Relaxed structures from a DFT study of SiHI2 adsorbed on Si-terminated NbSi2(10-12)

They can include metastable forms and reference structures, such as a clean host or a free molecule. Learned potentials proposed many of the starting structures, and made any amorphous part.

A slab (HI2Nb27Si61), relaxed in rev-vdW-DF2 with the first 45 atoms held:
91
Lattice="14.3393 0 0 -4.658 10.7008 0 0 0 25" pbc="T T F"
Si 10.837 1.617 6
Si 6.56 2.243 6.037
Si -0.275 5.184 6
Si 9.787 5.81 6.037
Si 2.952 8.751 6
Si -1.325 9.377 6.037
Si 13.782 0.504 6.487
Si 2.67 4.071 6.487
Si 5.897 7.638 6.487
Nb 8.364 0.541 6.881
Si 4.105 1.081 6.863
Nb 11.592 4.108 6.881
Si 7.332 4.648 6.863
Nb 0.479 7.674 6.881
Si 10.559 8.215 6.863
Nb 0.284 2.986 7.313
Nb 3.511 6.553 7.313
Nb 6.738 10.12 7.313
Nb 1.702 0.082 7.744
Nb 4.929 3.648 7.744
Nb 8.156 7.215 7.744
Si 9.119 3.031 7.763
Si -1.993 6.598 7.763
Si 1.234 10.165 7.763
Si 12.238 1.901 8.138
Si 1.126 5.468 8.138
Si 4.353 9.035 8.138
Si 6.803 2.023 8.588
Si 2.526 2.649 8.626
Si 10.03 5.59 8.588
Si 5.753 6.216 8.626
Si -1.082 9.157 8.588
Si 8.981 9.783 8.626
Si 9.748 0.911 9.076
Si -1.364 4.478 9.076
Si 1.863 8.045 9.076
Nb 4.331 0.947 9.47
Si 0.071 1.487 9.451
Nb 7.558 4.514 9.47
Si 3.298 5.054 9.451
Nb 10.785 8.081 9.47
Si 6.525 8.621 9.451
Nb 10.589 3.393 9.901
Nb -0.523 6.96 9.901
Nb 2.704 10.526 9.901
Nb 11.999 0.492 10.305
Si 5.099 3.434 10.307
Nb 0.902 4.057 10.318
Si 8.308 6.988 10.315
Nb 4.12 7.618 10.295
Si -2.805 10.562 10.315
Si 8.217 2.303 10.708
Si 11.452 5.864 10.711
Si 0.336 9.428 10.721
Si 1.719 6.626 11.15
Si 12.836 3.063 11.187
Si 5.957 6.002 11.243
Si 9.176 9.559 11.202
Si 4.957 10.194 11.173
Si 2.728 2.423 11.286
Si 8.937 4.899 11.711
Si -2.171 8.474 11.714
Si 5.682 1.325 11.752
Nb 0.302 1.379 12.026
Nb 3.538 4.969 12.015
Nb 6.769 8.51 12.035
Si 10.461 1.875 12.202
Si -0.64 5.441 12.223
Si 2.601 9.009 12.165
Nb 3.308 0.193 12.444
Nb 6.599 3.776 12.38
Nb 9.788 7.348 12.402
Nb 11.181 4.399 12.843
Nb 7.971 0.871 12.851
Si 4.402 7.353 12.931
Nb 0.103 8.017 12.884
Si 12.282 0.19 12.95
Si 1.162 3.778 12.97
Si 4.263 2.807 13.243
Si 7.423 6.203 13.205
Si -3.812 9.782 13.213
Si 1.777 6.199 13.533
Si -2.265 6.74 13.517
Si 12.744 2.52 13.58
Si 8.915 3.266 13.585
Si 4.923 9.724 13.569
Si 1.057 10.384 13.65
H 2.854 0.344 14.371
Si 4.216 1.11 14.805
I -1.139 7.852 15.567
I 3.659 1.249 17.203

A slab (HI2Nb27Si61), relaxed in rev-vdW-DF2 with the first 45 atoms held:
91
Lattice="14.3393 0 0 -4.658 10.7008 0 0 0 25" pbc="T T F"
Si 10.837 1.617 6
Si 6.56 2.243 6.037
Si -0.275 5.184 6
Si 9.787 5.81 6.037
Si 2.952 8.751 6
Si -1.325 9.377 6.037
Si 13.782 0.504 6.487
Si 2.67 4.071 6.487
Si 5.897 7.638 6.487
Nb 8.364 0.541 6.881
Si 4.105 1.081 6.863
Nb 11.592 4.108 6.881
Si 7.332 4.648 6.863
Nb 0.479 7.674 6.881
Si 10.559 8.215 6.863
Nb 0.284 2.986 7.313
Nb 3.511 6.553 7.313
Nb 6.738 10.12 7.313
Nb 1.702 0.082 7.744
Nb 4.929 3.648 7.744
Nb 8.156 7.215 7.744
Si 9.119 3.031 7.763
Si -1.993 6.598 7.763
Si 1.234 10.165 7.763
Si 12.238 1.901 8.138
Si 1.126 5.468 8.138
Si 4.353 9.035 8.138
Si 6.803 2.023 8.588
Si 2.526 2.649 8.626
Si 10.03 5.59 8.588
Si 5.753 6.216 8.626
Si -1.082 9.157 8.588
Si 8.981 9.783 8.626
Si 9.748 0.911 9.076
Si -1.364 4.478 9.076
Si 1.863 8.045 9.076
Nb 4.331 0.947 9.47
Si 0.071 1.487 9.451
Nb 7.558 4.514 9.47
Si 3.298 5.054 9.451
Nb 10.785 8.081 9.47
Si 6.525 8.621 9.451
Nb 10.589 3.393 9.901
Nb -0.523 6.96 9.901
Nb 2.704 10.526 9.901
Nb 12.008 0.49 10.308
Si 5.107 3.434 10.343
Nb 0.884 4.064 10.303
Si 8.314 6.988 10.323
Nb 4.123 7.624 10.316
Si -2.804 10.553 10.327
Si 8.212 2.324 10.723
Si 11.44 5.872 10.71
Si 0.334 9.441 10.716
Si 2.696 2.408 11.187
Si 12.836 3.066 11.175
Si 1.714 6.633 11.185
Si 4.961 10.194 11.156
Si 5.949 5.98 11.254
Si 9.185 9.564 11.261
Si 5.711 1.349 11.715
Si 8.926 4.885 11.716
Si -2.178 8.457 11.711
Nb 0.307 1.38 12.036
Nb 3.512 4.941 12.025
Nb 6.768 8.509 12.039
Si 10.478 1.88 12.184
Si -0.655 5.458 12.208
Si 2.58 9 12.206
Nb 3.358 0.21 12.426
Nb 9.813 7.334 12.412
Nb 6.565 3.778 12.507
Si 12.277 0.227 12.944
Nb 7.989 0.862 12.86
Si 1.159 3.77 12.937
Nb 11.19 4.444 12.866
Nb 0.075 7.998 12.863
Si 4.369 7.306 12.968
Si 4.087 2.657 13.171
Si 7.439 6.237 13.193
Si -3.673 9.765 13.216
Si 4.907 9.664 13.526
Si 1.023 10.37 13.545
Si 12.826 2.61 13.571
Si 8.982 3.254 13.586
Si 1.662 6.128 13.584
Si -2.198 6.859 13.603
Si 7.653 1.195 15.385
I 5.995 3.291 15.543
H 8.605 1.676 16.443
I 1.823 10.075 16.744

A slab (HI2Nb27Si61), relaxed in rev-vdW-DF2 with the first 45 atoms held:
91
Lattice="14.3393 0 0 -4.658 10.7008 0 0 0 25" pbc="T T F"
Si 10.837 1.617 6
Si 6.56 2.243 6.037
Si -0.275 5.184 6
Si 9.787 5.81 6.037
Si 2.952 8.751 6
Si -1.325 9.377 6.037
Si 13.782 0.504 6.487
Si 2.67 4.071 6.487
Si 5.897 7.638 6.487
Nb 8.364 0.541 6.881
Si 4.105 1.081 6.863
Nb 11.592 4.108 6.881
Si 7.332 4.648 6.863
Nb 0.479 7.674 6.881
Si 10.559 8.215 6.863
Nb 0.284 2.986 7.313
Nb 3.511 6.553 7.313
Nb 6.738 10.12 7.313
Nb 1.702 0.082 7.744
Nb 4.929 3.648 7.744
Nb 8.156 7.215 7.744
Si 9.119 3.031 7.763
Si -1.993 6.598 7.763
Si 1.234 10.165 7.763
Si 12.238 1.901 8.138
Si 1.126 5.468 8.138
Si 4.353 9.035 8.138
Si 6.803 2.023 8.588
Si 2.526 2.649 8.626
Si 10.03 5.59 8.588
Si 5.753 6.216 8.626
Si -1.082 9.157 8.588
Si 8.981 9.783 8.626
Si 9.748 0.911 9.076
Si -1.364 4.478 9.076
Si 1.863 8.045 9.076
Nb 4.331 0.947 9.47
Si 0.071 1.487 9.451
Nb 7.558 4.514 9.47
Si 3.298 5.054 9.451
Nb 10.785 8.081 9.47
Si 6.525 8.621 9.451
Nb 10.589 3.393 9.901
Nb -0.523 6.96 9.901
Nb 2.704 10.526 9.901
Nb 12.006 0.486 10.302
Si 5.066 3.415 10.297
Nb 0.886 4.06 10.298
Nb 4.12 7.618 10.332
Si -2.792 10.559 10.316
Si 8.316 7.006 10.36
Si 8.235 2.293 10.707
Si 11.455 5.86 10.711
Si 0.341 9.434 10.707
Si 12.825 3.033 11.135
Si 6.032 6.003 11.13
Si 1.73 6.607 11.159
Si 9.223 9.598 11.187
Si 4.955 10.181 11.19
Si 2.711 2.433 11.255
Si 5.696 1.303 11.704
Si 8.927 4.934 11.735
Si -2.153 8.451 11.69
Nb 0.302 1.374 12.049
Nb 6.758 8.493 12.049
Nb 3.565 4.941 12.065
Si 10.459 1.922 12.243
Si -0.664 5.47 12.204
Si 2.542 9.05 12.194
Nb 3.355 0.198 12.397
Nb 6.517 3.731 12.365
Nb 9.855 7.398 12.433
Nb 7.954 0.839 12.836
Si 12.216 0.295 12.929
Si 1.176 3.874 12.922
Nb 11.2 4.479 12.904
Nb 0.082 8.013 12.863
Si 4.363 7.415 12.997
Si 4.189 2.588 13.204
Si -3.616 9.789 13.188
H 8.355 8.441 13.282
Si 13.026 2.816 13.53
Si 8.781 3.195 13.521
Si 6.3 6.019 13.524
Si 1.854 6.329 13.578
Si -2.164 6.91 13.632
Si 4.94 9.754 13.623
Si 1.02 10.426 13.611
Si 8.212 7.093 14.38
I 9.961 4.222 15.581
I 7.634 8.442 16.417

A slab (HI2Nb27Si61), relaxed in rev-vdW-DF2 with the first 45 atoms held:
91
Lattice="14.3393 0 0 -4.658 10.7008 0 0 0 25" pbc="T T F"
Si 10.837 1.617 6
Si 6.56 2.243 6.037
Si -0.275 5.184 6
Si 9.787 5.81 6.037
Si 2.952 8.751 6
Si -1.325 9.377 6.037
Si 13.782 0.504 6.487
Si 2.67 4.071 6.487
Si 5.897 7.638 6.487
Nb 8.364 0.541 6.881
Si 4.105 1.081 6.863
Nb 11.592 4.108 6.881
Si 7.332 4.648 6.863
Nb 0.479 7.674 6.881
Si 10.559 8.215 6.863
Nb 0.284 2.986 7.313
Nb 3.511 6.553 7.313
Nb 6.738 10.12 7.313
Nb 1.702 0.082 7.744
Nb 4.929 3.648 7.744
Nb 8.156 7.215 7.744
Si 9.119 3.031 7.763
Si -1.993 6.598 7.763
Si 1.234 10.165 7.763
Si 12.238 1.901 8.138
Si 1.126 5.468 8.138
Si 4.353 9.035 8.138
Si 6.803 2.023 8.588
Si 2.526 2.649 8.626
Si 10.03 5.59 8.588
Si 5.753 6.216 8.626
Si -1.082 9.157 8.588
Si 8.981 9.783 8.626
Si 9.748 0.911 9.076
Si -1.364 4.478 9.076
Si 1.863 8.045 9.076
Nb 4.331 0.947 9.47
Si 0.071 1.487 9.451
Nb 7.558 4.514 9.47
Si 3.298 5.054 9.451
Nb 10.785 8.081 9.47
Si 6.525 8.621 9.451
Nb 10.589 3.393 9.901
Nb -0.523 6.96 9.901
Nb 2.704 10.526 9.901
Nb 12.007 0.49 10.309
Si 5.109 3.435 10.345
Nb 0.884 4.065 10.304
Si 8.313 6.989 10.324
Nb 4.124 7.624 10.314
Si -2.806 10.553 10.326
Si 8.212 2.326 10.731
Si 11.441 5.871 10.709
Si 0.332 9.436 10.711
Si 2.693 2.409 11.185
Si 12.835 3.067 11.178
Si 1.714 6.635 11.182
Si 4.96 10.195 11.159
Si 5.952 5.979 11.257
Si 9.185 9.564 11.26
Si 5.713 1.344 11.723
Si 8.925 4.889 11.707
Si -2.18 8.459 11.715
Nb 0.305 1.381 12.037
Nb 3.511 4.941 12.025
Nb 6.769 8.508 12.039
Si 10.478 1.878 12.195
Si -0.656 5.463 12.209
Si 2.579 9.001 12.194
Nb 3.355 0.21 12.422
Nb 9.813 7.337 12.415
Nb 6.569 3.78 12.515
Si 12.271 0.23 12.948
Nb 7.989 0.855 12.873
Si 1.153 3.776 12.939
Nb 11.19 4.452 12.86
Nb 0.079 8.006 12.868
Si 4.373 7.302 12.962
Si 4.082 2.658 13.169
Si 7.443 6.233 13.201
Si -3.679 9.769 13.217
Si 4.908 9.658 13.528
Si 1.023 10.373 13.539
Si 12.824 2.613 13.577
Si 8.982 3.263 13.582
Si 1.665 6.136 13.58
Si -2.197 6.86 13.607
Si 7.644 1.149 15.416
I 5.969 3.237 15.528
H 6.955 0.285 16.435
I 9.583 1.967 16.838

A slab (HI2Nb27Si61), relaxed in rev-vdW-DF2 with the first 45 atoms held:
91
Lattice="14.3393 0 0 -4.658 10.7008 0 0 0 25" pbc="T T F"
Si 10.837 1.617 6
Si 6.56 2.243 6.037
Si -0.275 5.184 6
Si 9.787 5.81 6.037
Si 2.952 8.751 6
Si -1.325 9.377 6.037
Si 13.782 0.504 6.487
Si 2.67 4.071 6.487
Si 5.897 7.638 6.487
Nb 8.364 0.541 6.881
Si 4.105 1.081 6.863
Nb 11.592 4.108 6.881
Si 7.332 4.648 6.863
Nb 0.479 7.674 6.881
Si 10.559 8.215 6.863
Nb 0.284 2.986 7.313
Nb 3.511 6.553 7.313
Nb 6.738 10.12 7.313
Nb 1.702 0.082 7.744
Nb 4.929 3.648 7.744
Nb 8.156 7.215 7.744
Si 9.119 3.031 7.763
Si -1.993 6.598 7.763
Si 1.234 10.165 7.763
Si 12.238 1.901 8.138
Si 1.126 5.468 8.138
Si 4.353 9.035 8.138
Si 6.803 2.023 8.588
Si 2.526 2.649 8.626
Si 10.03 5.59 8.588
Si 5.753 6.216 8.626
Si -1.082 9.157 8.588
Si 8.981 9.783 8.626
Si 9.748 0.911 9.076
Si -1.364 4.478 9.076
Si 1.863 8.045 9.076
Nb 4.331 0.947 9.47
Si 0.071 1.487 9.451
Nb 7.558 4.514 9.47
Si 3.298 5.054 9.451
Nb 10.785 8.081 9.47
Si 6.525 8.621 9.451
Nb 10.589 3.393 9.901
Nb -0.523 6.96 9.901
Nb 2.704 10.526 9.901
Nb 12.005 0.489 10.304
Si 5.091 3.427 10.339
Nb 0.892 4.062 10.307
Si 8.325 7.007 10.319
Nb 4.127 7.621 10.3
Si -2.802 10.56 10.321
Si 8.217 2.309 10.721
Si 11.449 5.869 10.709
Si 0.336 9.437 10.71
Si 2.719 2.42 11.219
Si 12.837 3.071 11.177
Si 1.718 6.637 11.18
Si 4.942 10.203 11.18
Si 5.95 5.98 11.294
Si 9.181 9.565 11.254
Si 5.703 1.326 11.716
Si -2.172 8.464 11.709
Si 8.904 4.89 11.756
Nb 0.31 1.384 12.035
Nb 3.52 4.95 12.03
Nb 6.749 8.538 12.025
Si 10.492 1.872 12.181
Si -0.643 5.465 12.216
Si 2.57 9.029 12.208
Nb 3.355 0.203 12.407
Nb 9.83 7.339 12.401
Nb 6.568 3.745 12.485
Si 12.283 0.22 12.949
Nb 7.967 0.866 12.863
Si 1.156 3.801 12.948
Nb 11.19 4.451 12.856
Si 4.36 7.36 12.932
Nb 0.083 8.023 12.868
Si 4.12 2.632 13.201
Si 7.452 6.343 13.229
Si -3.689 9.77 13.21
Si 12.812 2.6 13.574
Si 8.98 3.203 13.581
Si 1.703 6.175 13.582
Si -2.188 6.854 13.593
Si 4.922 9.73 13.582
Si 1.035 10.422 13.605
H 6.16 3.621 14.471
Si 6.636 5.052 14.991
I 4.636 5.788 16.277
I 8.335 4.479 16.709
